Relaxed crystal structures

CaCr(PO4)2 (C2/m), relaxed in r2SCAN+U:
{"group": "C2/m", "cell": {"a": 7.754, "b": 5.185, "c": 6.99, "beta": 93.07}, "sites": [["Ca", "2a", 0, 0, 0], ["Cr", "2c", 0, 0, 0.5], ["P", "4i", 0.3664, 0, 0.7227], ["O", "4i", 0.2345, 0, 0.5475], ["O", "4i", 0.2918, 0, 0.9163], ["O", "8j", 0.0221, 0.254, 0.2972]]}

LiMnP3O9 (P-6c2), relaxed in r2SCAN+U:
{"group": "P-6c2", "cell": {"a": 6.379, "c": 9.74}, "sites": [["Li", "2a", 0, 0, 0], ["Mn", "2c", "1/3", "2/3", 0], ["P", "6k", 0.4064, 0.06, 0.25], ["O", "6k", 0.4365, 0.3218, 0.25], ["O", "12l", 0.0611, 0.3512, 0.1179]]}

ZnMnO(PO4) (C2/c), relaxed in r2SCAN+U:
{"group": "C2/c", "cell": {"a": 7.173, "b": 8.32, "c": 6.834, "beta": 117.61}, "sites": [["Zn", "4e", 0, 0.3109, 0.25], ["Mn", "4a", 0, 0, 0], ["P", "4e", 0, 0.634, 0.25], ["O", "4e", 0, 0.0851, 0.25], ["O", "8f", 0.0171, 0.2617, 0.5751], ["O", "8f", 0.1847, 0.4898, 0.8542]]}

LiMn(PO4)F (P-1), relaxed in r2SCAN+U:
{"group": "P-1", "cell": {"a": 5.15, "b": 5.255, "c": 7.222, "alpha": 110.08, "beta": 102.79, "gamma": 100.13}, "sites": [["Li", "2i", 0.0835, 0.438, 0.8147], ["Mn", "1a", 0, 0, 0], ["Mn", "1h", 0.5, 0.5, 0.5], ["P", "2i", 0.4493, 0.1258, 0.7648], ["O", "2i", 0.2383, 0.7649, 0.1239], ["O", "2i", 0.2953, 0.17, 0.9304], ["O", "2i", 0.3474, 0.3153, 0.6568], ["O", "2i", 0.3629, 0.8177, 0.6142], ["F", "2i", 0.1107, 0.3207, 0.2569]]}

Li4Co3Mn(PO4)4 (Pm), relaxed in r2SCAN+U:
{"group": "Pm", "cell": {"a": 4.712, "b": 5.967, "c": 10.249, "beta": 89.92}, "sites": [["Li", "2c", 0, 0.2502, 0], ["Li", "2c", 0.4962, 0.2499, 0.4929], ["Co", "1a", 0.0189, 0, 0.7146], ["Co", "1a", 0.4769, 0, 0.2168], ["Co", "1b", 0.9747, 0.5, 0.2788], ["Mn", "1b", 0.521, 0.5, 0.7771], ["P", "1a", 0.5892, 0, 0.9043], ["P", "1a", 0.9129, 0, 0.4019], ["P", "1b", 0.081, 0.5, 0.5869], ["P", "1b", 0.4132, 0.5, 0.0954], ["O", "1a", 0.2359, 0, 0.3984], ["O", "1a", 0.2665, 0, 0.8979], ["O", "1a", 0.7062, 0, 0.0449], ["O", "1a", 0.7896, 0, 0.5415], ["O", "1b", 0.2087, 0.5, 0.4482], ["O", "1b", 0.2897, 0.5, 0.9563], ["O", "1b", 0.7362, 0.5, 0.0979], ["O", "1b", 0.7581, 0.5, 0.5879], ["O", "2c", 0.2134, 0.2943, 0.6582], ["O", "2c", 0.2766, 0.2947, 0.1658], ["O", "2c", 0.7296, 0.2034, 0.8345], ["O", "2c", 0.7758, 0.2046, 0.3311]]}

BaMo(PO4)2 (C2/m), relaxed in HSE06:
{"group": "C2/m", "cell": {"a": 8.327, "b": 5.271, "c": 7.858, "beta": 94.08}, "sites": [["Ba", "2a", 0, 0, 0], ["Mo", "2c", 0, 0, 0.5], ["P", "4i", 0.3655, 0, 0.7108], ["O", "4i", 0.2295, 0, 0.568], ["O", "4i", 0.3106, 0, 0.8895], ["O", "8j", 0.0312, 0.2606, 0.3137]]}
